Relaxed point defects in InTaO3 (C2/m)

Each is one defect in a periodic cell, named by the atoms that it adds and removes. Nearby atoms may have rearranged, and its site needn't be the most stable one. Unless it was free, the lattice is the bulk crystal's, which may come from another functional.

One interstitial Ni atom (In12NiO36Ta12, charge +2), loosely relaxed in r2SCAN:
61
Lattice="-9.547 0 0.131 -3.3837 -4.1833 -8.4646 -1.3898 -8.3665 8.5301" pbc="T T T"
O -11.874 -4.067 -7.463
In -6.273 -3.891 -6.488
O -9.886 -5.545 -5.994
Ta -11.235 -4.133 -5.698
O -7.52 -7.026 -5.276
O -12.505 -5.55 -5.166
O -2.923 -2.763 -5.135
O -7.684 -4.195 -4.75
Ta -8.826 -5.939 -4.452
Ta -4.054 -6.772 -4.372
Ta -8.865 -2.472 -4.213
O -5.328 -8.355 -3.808
O -5.431 -5.605 -3.787
O -10.096 -4.252 -3.732
O -10.012 -7.167 -3.615
O -5.404 -2.857 -3.561
Ta -6.481 -4.288 -2.813
O -7.993 -5.626 -2.586
Ta -11.304 -8.216 -2.523
O -12.639 -6.766 -2.549
O -7.967 -2.962 -2.467
O -3.14 -1.506 -2.519
O -12.698 -9.572 -2.156
In -6.858 -8.388 -2.05
In -9.604 -4.348 -1.619
O -5.688 -4.43 -1.147
O -10.678 -7.931 -0.77
In -4.68 -6.331 -0.269
In -4.601 -2.609 -0.071
In -4.883 -10.562 -0.012
In -9.446 -9.868 0.026
In -9.541 -1.601 0.272
Ni -10.085 -3.924 0.75
In -10.206 -6.428 0.76
O -3.696 -4.644 0.968
O -8.792 -7.937 1.333
In -7.805 -4.359 2.003
In -2.982 -8.615 2.117
O -1.44 -3.253 2.28
O -6.481 -9.563 2.59
O -11.299 -11.054 2.684
O -1.726 -5.967 2.737
Ta -3.02 -4.417 2.673
Ta -7.823 -8.22 2.926
O -6.631 -6.671 2.862
O -8.979 -9.742 3.558
O -4.273 -5.434 3.796
O -4.265 -8.293 3.945
O -8.981 -4.288 4.004
O -9.039 -7.183 4.125
Ta -5.507 -10.003 4.326
Ta -5.512 -6.649 4.527
Ta -10.29 -5.89 4.661
O -6.696 -8.358 4.847
O -11.439 -9.622 5.161
O -1.988 -6.923 5.448
O -6.722 -5.592 5.554
Ta -3.207 -8.436 5.947
O -4.545 -7.04 6.199
In -8.105 -7.983 6.627
O -2.508 -8.467 7.681

One interstitial Ni atom (In12NiO36Ta12, charge +4), loosely relaxed in r2SCAN:
61
Lattice="-9.547 0 0.131 -3.3837 -4.1833 -8.4646 -1.3898 -8.3665 8.5301" pbc="T T T"
O -11.873 -4.198 -7.469
In -5.962 -3.776 -6.098
O -9.964 -5.806 -5.792
Ta -11.193 -4.236 -5.749
O -12.542 -5.696 -5.289
O -2.872 -2.931 -5.111
O -7.513 -7.077 -4.957
O -7.602 -4.249 -4.736
Ta -8.819 -2.513 -4.394
Ta -4.098 -6.782 -4.305
Ta -8.807 -5.941 -4.246
O -5.283 -8.375 -3.795
O -5.402 -5.543 -3.774
O -5.364 -2.893 -3.839
O -9.977 -4.169 -3.705
O -9.934 -7.11 -3.281
Ta -6.389 -4.192 -2.781
O -12.617 -6.768 -2.569
O -7.817 -2.77 -2.577
O -2.973 -1.566 -2.596
Ta -11.296 -8.206 -2.383
O -7.904 -5.412 -2.412
O -12.733 -9.563 -2.224
In -6.599 -8.811 -1.887
In -9.465 -4.002 -1.578
O -5.382 -4.221 -1.185
In -3.225 -3.775 -0.772
O -10.836 -7.993 -0.593
In -4.286 -10.722 -0.39
In -9.605 -9.994 0.235
Ni -10.441 -3.739 0.635
In -0.749 -1.272 0.618
In -10.207 -6.336 0.696
In -5.945 -5.313 0.862
O -3.941 -4.627 1.198
O -8.723 -7.797 1.316
In -4.665 -8.152 1.463
In -8.162 -3.688 1.899
O -1.606 -3.221 2.318
O -11.203 -11.267 2.528
O -6.313 -9.52 2.471
O -11.223 -5.913 2.816
Ta -7.817 -8.258 2.874
O -6.492 -6.802 2.851
Ta -3.085 -4.438 2.862
O -8.844 -9.941 3.219
O -4.272 -8.326 3.856
O -4.29 -5.512 3.933
O -8.942 -4.288 3.89
O -9.014 -7.325 4.117
Ta -5.335 -10.014 4.271
Ta -10.18 -5.904 4.503
Ta -5.581 -6.704 4.675
O -11.307 -9.583 4.945
O -6.699 -8.46 4.855
O -1.97 -6.845 5.315
O -6.744 -5.587 5.626
Ta -3.053 -8.424 5.768
O -4.497 -7.136 6.197
In -8.239 -8.499 6.543
O -2.285 -8.369 7.464

One interstitial Ni atom (In12NiO36Ta12), loosely relaxed in r2SCAN:
61
Lattice="-9.547 0 0.131 -3.3837 -4.1833 -8.4646 -1.3898 -8.3665 8.5301" pbc="T T T"
O -11.789 -4.293 -7.69
In -6.533 -4.199 -6.879
O -9.807 -5.609 -6.093
Ta -11.193 -4.226 -5.937
O -2.937 -2.846 -5.441
O -7.645 -7.042 -5.251
O -12.399 -5.635 -5.188
O -7.671 -4.221 -4.852
Ta -4.037 -6.739 -4.364
Ta -8.883 -5.908 -4.357
Ta -8.891 -2.507 -4.419
O -10.134 -4.223 -3.912
O -10.075 -7.3 -3.799
O -5.296 -5.513 -3.757
O -5.308 -2.844 -3.742
O -5.26 -8.326 -3.569
Ta -6.532 -4.168 -2.977
O -2.953 -1.786 -2.778
O -7.881 -5.685 -2.713
O -7.91 -2.764 -2.719
O -12.488 -6.689 -2.565
Ta -11.283 -8.207 -2.408
O -12.665 -9.489 -1.977
In -11.567 -4.188 -1.96
In -6.718 -8.242 -1.859
O -6.022 -4.224 -1.214
O -0.945 -0.822 -1.017
O -10.41 -7.695 -0.853
In -8.917 -6.07 -0.151
In -8.863 -2.221 -0.19
In -5.06 -10.94 0.041
Ni -7.187 -4.198 0.273
In -9.681 -9.648 0.4
In -5.41 -6.226 0.541
In -5.152 -2.542 0.605
O -8.575 -7.784 1.342
O -3.76 -4.825 1.261
In -2.798 -7.973 2.087
O -11.228 -11.197 2.429
O -6.415 -9.397 2.505
O -1.598 -3.177 2.485
In -7.423 -4.374 2.651
Ta -3.029 -4.406 2.884
Ta -7.838 -8.174 2.999
O -6.601 -6.584 3.075
O -1.839 -6.001 3.06
O -8.997 -9.761 3.276
O -4.229 -8.266 3.936
Ta -5.412 -10.025 4.073
O -4.277 -5.398 4.126
O -9.009 -4.384 4.083
O -9.069 -7.222 4.252
O -11.407 -9.545 4.816
Ta -5.462 -6.704 4.774
O -6.645 -8.445 4.883
Ta -10.285 -5.93 4.87
O -1.91 -7 5.746
O -6.683 -5.609 5.708
Ta -3.114 -8.658 5.929
O -4.52 -7.358 6.365
In -7.776 -8.54 6.825

One interstitial Ni atom (In12NiO36Ta12, charge +3, atomic moments summing to 1 μB), loosely relaxed in r2SCAN:
61
Lattice="-9.547 0 0.131 -3.3837 -4.1833 -8.4646 -1.3898 -8.3665 8.5301" pbc="T T T"
O -11.86 -4.019 -7.498
In -6.371 -3.602 -6.628
O -9.808 -5.554 -6.02
Ta -11.185 -4.141 -5.786
O -12.347 -5.818 -5.299
O -7.608 -7.094 -5.033
O -2.967 -3.081 -4.938
O -7.631 -4.139 -4.7
Ta -4.193 -6.694 -4.383
Ta -8.76 -5.731 -4.34
Ta -8.927 -2.467 -4.161
O -5.295 -8.313 -3.778
O -10.096 -4.169 -3.782
O -10.165 -6.963 -3.704
O -5.318 -5.375 -3.724
O -5.329 -2.736 -3.303
Ta -6.527 -4.165 -2.686
O -12.602 -6.686 -2.574
Ta -11.315 -8.143 -2.518
O -7.909 -5.608 -2.527
O -7.896 -2.761 -2.498
O -3.02 -1.498 -2.484
O -12.598 -9.542 -2.195
In -6.66 -9.148 -2.18
In -11.488 -4.56 -1.877
O -10.207 -7.773 -1.064
O -5.821 -4.19 -0.985
In -8.058 -7.134 -0.692
In -4.212 -2.626 -0.222
In -4.798 -10.655 -0.035
In -9.534 -1.902 0.205
In -10.122 -9.929 0.395
In -6.276 -5.419 0.862
O -8.515 -8.36 1.155
O -4.126 -4.774 1.233
In -2.845 -8.01 2.055
In -7.673 -3.404 2.351
O -1.735 -3.01 2.365
O -11.311 -11.054 2.65
O -6.439 -9.788 2.667
O -6.427 -6.943 2.698
O -1.731 -5.866 2.745
Ta -3.017 -4.41 2.689
Ta -7.809 -8.387 2.856
O -9.004 -9.82 3.469
O -4.238 -8.381 3.949
O -9.017 -7.179 3.898
O -4.17 -5.588 3.874
O -9.039 -4.239 3.949
Ta -5.408 -10.084 4.33
Ni -5.477 -4.185 4.315
Ta -5.574 -6.821 4.509
Ta -10.141 -5.858 4.554
O -6.702 -8.414 4.872
O -11.364 -9.462 5.097
O -6.726 -5.458 5.203
O -1.989 -6.731 5.47
Ta -3.148 -8.411 5.954
O -4.525 -7 6.189
In -7.955 -8.948 6.806
O -2.468 -8.538 7.664

One interstitial Ni atom (In12NiO36Ta12, charge +1, atomic moments summing to 1 μB), loosely relaxed in r2SCAN:
61
Lattice="-9.547 0 0.131 -3.3837 -4.1833 -8.4646 -1.3898 -8.3665 8.5301" pbc="T T T"
O -11.777 -4.156 -7.633
In -6.381 -3.916 -6.573
O -9.755 -5.527 -6.024
Ta -11.132 -4.176 -5.885
O -12.399 -5.644 -5.36
O -7.574 -7.077 -5.226
O -2.92 -2.902 -5.195
O -7.682 -4.187 -4.698
Ta -4.03 -6.724 -4.512
Ta -8.782 -5.917 -4.377
Ta -8.883 -2.539 -4.119
O -5.248 -5.447 -3.898
O -5.334 -8.277 -3.772
O -10.143 -4.288 -3.747
O -9.982 -7.14 -3.59
O -5.339 -2.812 -3.55
Ta -6.429 -4.271 -2.784
O -12.471 -6.539 -2.651
O -7.676 -5.801 -2.67
O -3.111 -1.575 -2.553
Ta -11.31 -8.167 -2.491
O -7.83 -2.93 -2.459
O -12.745 -9.411 -2.073
In -6.935 -8.048 -1.966
In -11.395 -4.524 -2.014
O -5.495 -4.36 -1.182
O -10.631 -7.832 -0.787
In -4.006 -2.427 -0.409
In -4.847 -10.628 -0.059
In -4.772 -6.187 -0.069
In -9.597 -9.797 0.147
In -9.552 -1.845 0.188
Ni -1.684 -3.835 0.343
In -9.879 -6.165 0.615
O -3.464 -4.711 1.037
O -8.764 -7.94 1.383
In -2.876 -8.267 2.153
In -7.447 -4.403 2.223
O -1.573 -3.155 2.291
O -6.506 -9.574 2.596
O -11.252 -11.078 2.699
O -6.647 -6.718 2.943
O -1.716 -5.952 2.877
Ta -3.034 -4.447 2.857
Ta -7.876 -8.243 3.005
O -9.027 -9.741 3.641
O -4.325 -5.521 3.818
O -4.238 -8.335 3.969
O -8.998 -4.273 4.018
Ta -5.436 -10.045 4.197
O -9.043 -7.149 4.19
Ta -5.585 -6.7 4.657
Ta -10.266 -5.866 4.75
O -6.684 -8.413 4.893
O -11.43 -9.687 5.266
O -1.964 -6.941 5.538
O -6.727 -5.514 5.56
Ta -3.191 -8.454 5.985
O -4.59 -7.122 6.266
In -7.903 -9.003 6.801
O -2.586 -8.567 7.732

One interstitial F atom (FIn12O36Ta12, charge -1), loosely relaxed in r2SCAN:
61
Lattice="-9.547 0 0.131 -3.3837 -4.1833 -8.4646 -1.3898 -8.3665 8.5301" pbc="T T T"
O -12.084 -4.451 -7.211
In -6.275 -4.042 -6.313
O -9.815 -3.003 -5.894
O -5.134 -6.768 -5.701
O -9.958 -5.846 -5.583
Ta -11.211 -4.32 -5.594
O -2.789 -2.862 -4.969
O -7.676 -7.178 -4.547
O -12.427 -5.461 -4.482
O -7.638 -4.283 -4.512
Ta -8.869 -2.542 -4.189
Ta -4.109 -6.714 -3.976
Ta -8.888 -5.91 -3.87
O -5.303 -8.467 -3.733
O -10.063 -4.173 -3.573
O -5.25 -2.935 -3.469
O -5.349 -5.61 -3.08
O -10.115 -7.001 -2.95
Ta -11.359 -8.522 -2.49
Ta -6.546 -4.118 -2.504
O -7.787 -2.602 -2.528
O -3.081 -1.34 -2.522
O -12.737 -7.197 -2.168
O -7.93 -5.456 -2.2
In -6.56 -8.619 -1.858
In -11.538 -4.178 -1.851
O -10.668 -8.764 -0.787
O -5.8 -3.87 -0.825
In -4.42 -10.84 0.022
In -4.593 -2.069 -0.034
In -9.477 -10.441 0.108
In -9.67 -6.652 0.09
In -5.046 -5.73 0.398
In -0.956 -1.851 0.413
O -8.421 -8.527 0.902
F -8.849 -3.261 0.892
O -3.757 -3.846 1.128
In -2.903 -8.084 2.004
In -7.296 -3.984 2.206
O -1.652 -5.407 2.411
O -6.392 -7.113 2.487
O -6.449 -9.914 2.586
Ta -7.764 -8.464 2.638
Ta -3.033 -4.092 2.816
O -9.006 -7.03 3.27
O -4.222 -5.622 3.298
O -9.061 -9.763 3.433
O -4.275 -8.392 3.783
O -9 -4.132 3.959
Ta -5.496 -6.705 4.199
Ta -10.175 -5.869 4.176
Ta -5.441 -10.07 4.294
O -6.735 -8.381 4.718
O -1.923 -7.091 4.681
O -6.674 -5.47 4.966
O -11.487 -9.708 5.065
Ta -3.112 -8.303 5.727
O -4.428 -6.84 5.87
O -9.225 -5.85 5.923
In -8.126 -8.502 6.545
O -2.333 -8.067 7.371

One interstitial F atom (FIn12O36Ta12, charge +1), loosely relaxed in r2SCAN:
61
Lattice="-9.547 0 0.131 -3.3837 -4.1833 -8.4646 -1.3898 -8.3665 8.5301" pbc="T T T"
O -12.262 -4.638 -7.133
In -6.135 -3.595 -6.144
O -9.852 -3.06 -6.017
O -9.985 -5.899 -5.564
Ta -11.226 -4.366 -5.614
O -2.766 -2.831 -5.115
O -7.653 -4.277 -4.605
O -7.668 -7.193 -4.531
O -12.412 -5.44 -4.395
Ta -8.906 -2.533 -4.337
Ta -4.178 -6.726 -3.993
Ta -8.793 -5.849 -3.923
O -5.313 -2.984 -3.908
O -10.057 -4.113 -3.656
O -5.29 -8.421 -3.635
O -5.361 -5.543 -3.189
O -10.153 -6.742 -2.852
O -7.718 -2.467 -2.709
Ta -6.453 -3.991 -2.617
O -3.114 -1.486 -2.585
O -12.584 -9.869 -2.367
Ta -11.311 -8.427 -2.415
O -12.7 -7.038 -2.182
O -7.851 -5.292 -2.243
In -11.5 -4.945 -2.119
In -6.45 -8.807 -1.685
O -5.418 -3.476 -1.157
O -10.668 -8.563 -0.696
In -3.335 -2.95 -0.677
In -4.284 -11.076 -0.183
In -9.607 -6.466 0.113
In -9.487 -10.298 0.203
In -5.573 -5.694 0.563
In -1.269 -1.537 0.722
F -9.363 -3.089 0.826
O -8.407 -8.22 0.961
O -3.819 -4.162 1.192
In -3.14 -7.829 1.853
In -7.656 -3.828 2.065
O -6.39 -9.747 2.464
O -6.454 -6.949 2.638
O -1.691 -5.575 2.607
Ta -7.78 -8.367 2.691
O -1.749 -2.702 2.721
Ta -3.069 -4.199 2.874
O -8.97 -9.969 3.143
O -4.237 -5.65 3.515
O -9.093 -7.203 3.607
O -4.259 -8.355 3.82
O -9.009 -4.166 4.002
Ta -5.384 -10.041 4.16
Ta -5.533 -6.717 4.392
Ta -10.181 -5.882 4.382
O -6.741 -8.417 4.738
O -11.449 -9.594 4.849
O -1.921 -6.967 5.137
O -6.593 -5.356 5.131
Ta -3.117 -8.409 5.766
O -4.487 -7.021 6.035
In -8.16 -8.77 6.586
O -2.373 -8.526 7.457

One interstitial F atom (FIn12O36Ta12, atomic moments summing to 0.7 μB), loosely relaxed in r2SCAN:
61
Lattice="-9.547 0 0.131 -3.3837 -4.1833 -8.4646 -1.3898 -8.3665 8.5301" pbc="T T T"
O -12.03 -4.377 -7.248
In -6.525 -3.54 -6.421
O -9.837 -5.713 -5.759
Ta -11.152 -4.264 -5.602
O -2.798 -2.872 -4.956
O -7.567 -7.13 -4.781
O -12.404 -5.531 -4.696
O -7.565 -4.227 -4.59
Ta -8.809 -5.914 -4.079
Ta -8.881 -2.536 -4.084
Ta -4.072 -6.725 -4.033
O -5.294 -8.431 -3.761
O -10.026 -4.19 -3.632
O -5.264 -2.929 -3.387
O -10.036 -7.036 -3.201
O -5.302 -5.603 -3.184
Ta -11.262 -8.47 -2.589
Ta -6.538 -4.186 -2.519
O -7.831 -2.716 -2.451
O -3.104 -1.387 -2.475
O -12.571 -9.943 -2.445
O -7.899 -5.549 -2.352
O -12.625 -7.103 -2.272
In -6.717 -8.714 -1.991
In -11.22 -4.214 -1.572
O -10.554 -8.592 -0.856
O -5.841 -4.109 -0.79
In -4.224 -10.807 -0.278
In -9.513 -6.705 0.012
In -4.658 -5.965 0.044
F -10.059 -2.777 0.047
In -4.841 -2.238 0.083
In -9.733 -10.4 0.223
O -8.533 -8.561 1.017
O -3.679 -3.985 1.007
In -1.14 -1.092 0.977
In -8.184 -3.943 1.76
In -12.284 -8.457 2.28
O -6.435 -7.09 2.483
O -1.618 -5.57 2.473
O -6.528 -9.985 2.637
O -1.579 -2.739 2.609
O -11.21 -11.237 2.662
Ta -7.788 -8.462 2.72
Ta -2.957 -4.164 2.709
O -4.197 -5.601 3.328
O -9.025 -9.804 3.531
O -9.027 -7.119 3.48
O -4.256 -8.423 3.82
O -8.997 -4.21 3.954
Ta -5.457 -6.725 4.151
Ta -5.449 -10.108 4.346
Ta -10.198 -5.906 4.304
O -6.696 -8.403 4.725
O -6.652 -5.521 4.943
O -1.925 -7.041 4.974
O -11.493 -9.664 5.111
Ta -3.172 -8.345 5.85
O -4.464 -6.877 5.907
In -7.996 -8.392 6.588
O -2.446 -8.234 7.55

One interstitial H atom (HIn12O36Ta12, charge +1), loosely relaxed in r2SCAN:
61
Lattice="-9.547 0 0.131 -3.3837 -4.1833 -8.4646 -1.3898 -8.3665 8.5301" pbc="T T T"
O -12.077 -3.766 -7.189
In -6.213 -3.934 -6.34
O -9.883 -5.292 -5.835
Ta -11.31 -4.006 -5.522
O -7.715 -7.021 -5.183
O -12.402 -5.518 -4.879
O -7.697 -4.062 -4.533
O -2.933 -2.9 -4.526
Ta -8.836 -5.841 -4.275
Ta -4.098 -6.664 -4.206
O -5.366 -8.456 -3.925
Ta -8.83 -2.422 -3.876
O -10.112 -7.015 -3.564
O -10.126 -4.183 -3.524
O -5.296 -5.455 -3.406
O -5.328 -2.743 -2.897
Ta -11.239 -8.444 -2.778
H -10.612 -4.262 -2.691
O -7.914 -5.706 -2.528
O -12.642 -7.141 -2.438
Ta -6.57 -4.274 -2.439
O -7.945 -2.897 -2.214
In -6.654 -8.743 -2.12
O -10.341 -8.561 -1.154
O -5.995 -4.503 -0.719
In -8.648 -6.905 -0.402
In -4.801 -2.311 -0.106
In -11.601 -5.8 0.02
In -9.709 -10.424 0.052
In -4.79 -10.345 0.111
In -9.634 -1.476 0.095
In -5.209 -6.497 0.274
O -3.384 -4.003 0.719
O -8.425 -8.906 1.092
In -7.74 -3.84 1.949
In -12.207 -8.626 2.304
O -6.327 -7.261 2.325
O -11.16 -5.487 2.371
Ta -2.973 -4.071 2.532
O -1.68 -2.637 2.546
Ta -7.766 -8.519 2.77
O -6.595 -10.106 2.925
O -11.397 -10.875 3.027
O -4.252 -5.573 2.997
O -8.956 -6.99 3.175
O -9.072 -4.152 3.761
O -4.217 -8.449 3.88
O -9.07 -9.513 3.952
Ta -5.387 -6.675 4.018
Ta -10.181 -5.888 4.064
Ta -5.548 -10.014 4.648
O -1.836 -7.159 4.642
O -6.651 -5.443 4.608
O -6.688 -8.228 4.726
O -11.482 -9.715 5.591
O -4.296 -6.56 5.699
Ta -3.123 -8.21 5.809
O -9.113 -5.795 5.77
O -4.58 -9.402 6.259
In -8.285 -8.097 6.457
O -2.424 -7.843 7.5

One interstitial H atom (HIn12O36Ta12, charge -1), loosely relaxed in r2SCAN:
61
Lattice="-9.547 0 0.131 -3.3837 -4.1833 -8.4646 -1.3898 -8.3665 8.5301" pbc="T T T"
O -11.819 -3.859 -7.438
In -6.451 -3.909 -6.499
O -9.765 -5.386 -6
Ta -11.144 -4.051 -5.719
O -12.391 -5.573 -5.257
O -7.6 -6.956 -5.192
O -2.915 -2.903 -4.879
O -7.663 -4.097 -4.594
Ta -4.076 -6.635 -4.435
Ta -8.834 -5.831 -4.335
Ta -8.946 -2.491 -3.93
O -5.312 -8.24 -3.751
O -5.277 -5.354 -3.785
O -10.056 -7.086 -3.67
O -10.127 -4.224 -3.678
O -5.328 -2.727 -3.191
Ta -6.52 -4.249 -2.675
O -12.51 -6.627 -2.593
O -7.814 -5.746 -2.596
Ta -11.284 -8.201 -2.548
O -3.154 -1.29 -2.39
O -7.912 -2.93 -2.293
O -12.696 -9.482 -2.214
In -6.741 -8.526 -1.987
In -11.639 -4.508 -1.837
O -5.771 -4.501 -1.006
O -10.432 -8.058 -0.918
H -10.234 -5.379 -0.916
In -4.207 -2.741 -0.426
In -8.63 -6.369 -0.315
In -4.852 -10.509 0.096
In -9.524 -1.746 0.25
In -9.933 -9.977 0.286
In -5.218 -6.315 0.315
O -3.772 -4.598 1.042
O -8.634 -8.49 1.314
In -2.872 -8.065 2.104
In -7.538 -4.15 2.187
O -1.645 -2.945 2.365
O -6.523 -6.938 2.734
Ta -3.043 -4.269 2.699
O -6.515 -9.804 2.768
O -1.791 -5.793 2.762
O -11.283 -10.925 2.857
Ta -7.864 -8.378 2.976
O -4.321 -5.423 3.715
O -9.037 -9.683 3.898
O -9.037 -7.033 3.864
O -9.05 -4.188 3.911
O -4.225 -8.312 3.958
Ta -5.448 -10.01 4.421
Ta -5.539 -6.658 4.456
Ta -10.246 -5.804 4.559
O -6.682 -8.342 4.912
O -6.785 -5.487 5.208
O -1.927 -6.893 5.372
O -11.471 -9.642 5.474
Ta -3.192 -8.277 6.049
O -4.538 -6.857 6.154
In -7.817 -8.831 6.862
O -2.568 -8.282 7.796

One interstitial H atom (HIn8O24Ta8, net moment 0.1 μB), relaxed in r2SCAN with the lattice free:
41
Lattice="-0.0083 -8.0886 -0.029 -9.4408 0.0033 0.6973 -12.2695 12.0876 -8.0778" pbc="T T T"
In -17.819 5.819 -7.573
In -18.602 10.699 -7.449
O -11.717 4.793 -6.862
O -16.571 7.2 -6.416
O -9.523 3.123 -5.869
In -10.535 8.036 -5.873
In -15.405 4.29 -5.637
O -14.308 0.943 -5.445
Ta -10.924 4.329 -5.279
O -12.094 2.675 -5.119
O -9.759 5.882 -5.141
Ta -15.799 7.88 -4.932
O -16.878 1.427 -4.744
O -14.513 6.333 -4.734
O -7.35 4.217 -4.482
O -7.446 -1.039 -4.23
Ta -8.481 2.426 -4.225
O -12.14 -0.136 -4.103
Ta -13.211 1.69 -4.023
O -12.123 5.081 -3.846
O -9.702 1.048 -3.72
Ta -8.524 -2.405 -3.546
O -14.388 3.005 -3.36
O -9.719 3.896 -3.406
Ta -13.283 -1.679 -3.273
O -14.499 0.185 -3.011
H -5.567 0.353 -2.909
O -4.902 -2.667 -2.789
O -7.347 2.299 -2.699
Ta -6.05 3.812 -2.585
O -9.748 -1.417 -2.498
O -12.008 1.829 -2.409
Ta -10.841 0.217 -2.28
O -7.472 -3.054 -2.055
O -12.293 -0.935 -1.671
In -11.109 -4.312 -1.504
O -5.252 -4.906 -1.128
O -10.03 0.695 -0.707
In -3.208 -2.045 -0.252
In -0.069 -1.262 -0.001
In -8.691 -5.795 0.145

Hf in place of one Ta atom (HfIn12O36Ta11, charge -1), loosely relaxed in r2SCAN:
60
Lattice="-9.547 0 0.131 -3.3837 -4.1833 -8.4646 -1.3898 -8.3665 8.5301" pbc="T T T"
O -11.856 -4.076 -7.421
In -6.245 -4.113 -6.379
O -9.784 -5.564 -5.899
Ta -11.154 -4.153 -5.689
O -7.614 -7.032 -5.031
O -12.343 -5.643 -5.038
O -2.851 -3.015 -4.883
O -7.618 -4.159 -4.575
Ta -4.087 -6.669 -4.27
Ta -8.832 -5.875 -4.192
Ta -8.863 -2.494 -4.071
O -5.304 -8.337 -3.781
O -10.075 -4.212 -3.693
O -5.271 -5.419 -3.522
O -10.091 -7.056 -3.445
O -5.405 -2.755 -3.121
Ta -11.33 -8.338 -2.562
Ta -6.556 -4.207 -2.556
O -7.842 -5.713 -2.483
O -12.634 -6.883 -2.423
O -3.037 -1.401 -2.35
O -12.653 -9.753 -2.35
O -7.971 -2.865 -2.338
In -6.671 -8.455 -1.994
In -11.516 -4.124 -1.959
O -10.57 -8.311 -0.852
O -5.855 -4.37 -0.83
In -4.762 -2.433 -0.051
In -4.66 -10.608 -0.009
In -9.487 -6.502 0.125
In -4.774 -6.151 0.095
In -9.533 -1.748 0.14
In -9.645 -10.183 0.155
O -3.722 -4.282 0.961
O -8.555 -8.391 1.098
In -2.815 -8.383 2.167
In -7.629 -3.985 2.156
O -1.663 -5.631 2.543
O -1.685 -2.78 2.487
O -6.541 -9.887 2.624
O -6.421 -6.985 2.588
O -11.233 -11.057 2.735
Ta -2.995 -4.211 2.674
Ta -7.743 -8.406 2.792
O -4.23 -5.506 3.54
O -8.997 -7.043 3.607
O -9.022 -9.655 3.727
O -4.215 -8.359 3.925
O -9.024 -4.199 3.923
Ta -5.479 -6.678 4.326
Hf -5.48 -10.064 4.408
Ta -10.222 -5.881 4.383
O -6.718 -8.314 4.776
O -1.936 -7.001 5.07
O -6.716 -5.496 5.093
O -11.47 -9.681 5.267
Ta -3.189 -8.335 5.925
O -4.512 -6.9 6.053
In -8.1 -8.572 6.505
O -2.391 -8.245 7.619

Hf in place of one Ta atom (HfIn12O36Ta11, charge +1), loosely relaxed in r2SCAN:
60
Lattice="-9.547 0 0.131 -3.3837 -4.1833 -8.4646 -1.3898 -8.3665 8.5301" pbc="T T T"
O -11.9 -4.117 -7.263
In -6.197 -3.745 -6.362
O -9.816 -5.613 -5.789
Ta -11.202 -4.164 -5.545
O -12.367 -5.685 -4.979
O -7.714 -7.268 -4.868
O -2.827 -3.066 -4.646
O -7.567 -4.178 -4.498
Ta -4.136 -6.681 -4.172
Ta -8.756 -5.87 -4.161
Ta -8.962 -2.53 -3.917
O -5.317 -8.388 -3.816
O -10.046 -4.231 -3.598
O -5.171 -5.311 -3.394
O -10.063 -6.912 -3.238
O -5.431 -2.535 -2.797
Ta -11.243 -8.373 -2.665
O -12.604 -9.855 -2.499
Ta -6.529 -4.214 -2.45
O -12.627 -6.995 -2.401
O -7.814 -5.683 -2.404
O -7.977 -2.87 -2.227
In -6.734 -8.771 -2.011
In -11.186 -4.75 -1.662
O -10.527 -8.445 -0.964
O -5.929 -4.387 -0.713
In -12.75 -11.345 -0.61
In -8.842 -6.857 -0.276
In -4.818 -2.258 0.024
In -4.718 -6.099 0.138
In -0.704 -1.388 0.336
In -11.058 -9.591 0.922
O -3.642 -3.998 0.89
O -8.937 -9.115 1.395
In -7.919 -3.449 1.894
In -2.782 -7.596 2.396
O -6.467 -7.301 2.413
O -11.146 -5.515 2.497
Ta -2.993 -4.149 2.61
O -1.74 -2.683 2.568
O -11.176 -11.105 2.8
Ta -7.851 -8.623 2.824
O -6.642 -10.146 2.907
O -4.164 -5.837 3.002
O -8.937 -7.035 3.389
O -4.225 -8.41 3.895
O -9.017 -4.146 3.851
Ta -5.546 -6.728 4.088
O -9 -9.599 4.155
Ta -10.094 -5.84 4.176
O -1.905 -7.109 4.523
Hf -5.36 -10.024 4.59
O -6.644 -5.365 4.734
O -6.677 -8.257 4.788
O -11.539 -9.685 5.334
O -4.325 -6.588 5.73
Ta -3.071 -8.12 5.843
O -4.382 -9.408 6.331
In -8.111 -9.156 6.284
O -1.959 -7.652 7.279

Hf in place of one Ta atom (HfIn12O36Ta11, atomic moments summing to 0.6 μB), loosely relaxed in r2SCAN:
60
Lattice="-9.547 0 0.131 -3.3837 -4.1833 -8.4646 -1.3898 -8.3665 8.5301" pbc="T T T"
O -11.939 -4.107 -7.246
In -6.342 -3.696 -6.405
O -9.835 -5.57 -5.769
Ta -11.224 -4.144 -5.53
O -7.691 -7.15 -4.865
O -12.373 -5.673 -4.939
O -2.866 -3.057 -4.631
O -7.59 -4.132 -4.496
Ta -4.144 -6.671 -4.126
Ta -8.803 -5.855 -4.106
Ta -8.965 -2.506 -3.934
O -5.337 -8.366 -3.797
O -10.062 -4.214 -3.565
O -5.173 -5.302 -3.332
O -10.087 -6.947 -3.238
O -5.46 -2.53 -2.808
Ta -11.285 -8.411 -2.652
O -12.657 -9.854 -2.505
O -12.635 -6.999 -2.354
O -7.813 -5.672 -2.396
Ta -6.553 -4.205 -2.424
O -7.989 -2.842 -2.226
In -6.749 -8.624 -1.969
In -11.314 -4.576 -1.68
O -10.536 -8.609 -0.965
O -5.948 -4.331 -0.683
In -12.897 -11.345 -0.637
In -9.337 -6.874 0.043
In -4.884 -2.244 0.04
In -4.738 -6.068 0.224
In -0.826 -1.343 0.436
In -10.132 -10.432 0.457
O -3.661 -3.937 0.904
O -8.707 -8.827 1.236
In -7.987 -3.426 1.938
In -2.741 -8.139 2.224
O -6.403 -7.247 2.426
O -1.613 -5.448 2.374
Ta -3.009 -4.113 2.626
O -1.749 -2.632 2.619
O -11.248 -11.066 2.837
Ta -7.786 -8.528 2.838
O -6.672 -10.131 2.88
O -4.254 -5.641 3.099
O -8.963 -6.993 3.349
O -4.243 -8.4 3.896
O -9.038 -4.133 3.886
O -9.045 -9.574 4.071
Ta -5.488 -6.673 4.115
Ta -10.174 -5.843 4.16
Hf -5.415 -10.017 4.578
O -1.903 -7.104 4.614
O -6.714 -8.251 4.775
O -6.693 -5.396 4.756
O -11.554 -9.683 5.355
O -4.359 -6.602 5.777
Ta -3.115 -8.141 5.852
O -4.434 -9.43 6.32
In -8.131 -9.153 6.275
O -2.097 -7.734 7.374
